Relaxed structures from a DFT study of gaseous AsH2(SiH3); name: (silyl)arsine

They can include metastable forms and fragments. An ion may have rearranged or come apart. Learned potentials proposed many of the starting structures.

The neutral form of AsH2(SiH3) (1 As, 5 H and 1 Si atoms, singlet), relaxed in ωB97X-D3(BJ):
7
pbc="F F F"
As -1.522 0.287 -0.202
H -1.746 -0.861 0.762
H -1.356 1.296 0.918
Si 0.786 -0.117 -0.328
H 1.411 -0.32 1.001
H 0.999 -1.328 -1.156
H 1.426 1.043 -0.995

The cation of AsH2(SiH3) (1 As, 5 H and 1 Si atoms, charge +1, doublet), relaxed in ωB97X-D3(BJ):
7
pbc="F F F"
As -1.273 0.255 0.117
H -2.092 -0.846 0.713
H -1.609 1.48 0.906
Si 1.031 -0.182 -0.391
H 1.588 -0.407 0.955
H 0.925 -1.37 -1.249
H 1.431 1.07 -1.05

The anion of AsH2(SiH3) (1 As, 5 H and 1 Si atoms, charge -1, doublet), relaxed in ωB97X-D3(BJ):
7
pbc="F F F"
As 0.211 1.432 0.961
H 1.205 0.746 1.888
H 1.322 1.956 0.062
Si -0.271 -0.76 -0.521
H -1.272 -1.312 0.47
H -0.044 -2.053 -1.364
H -1.15 -0.009 -1.496
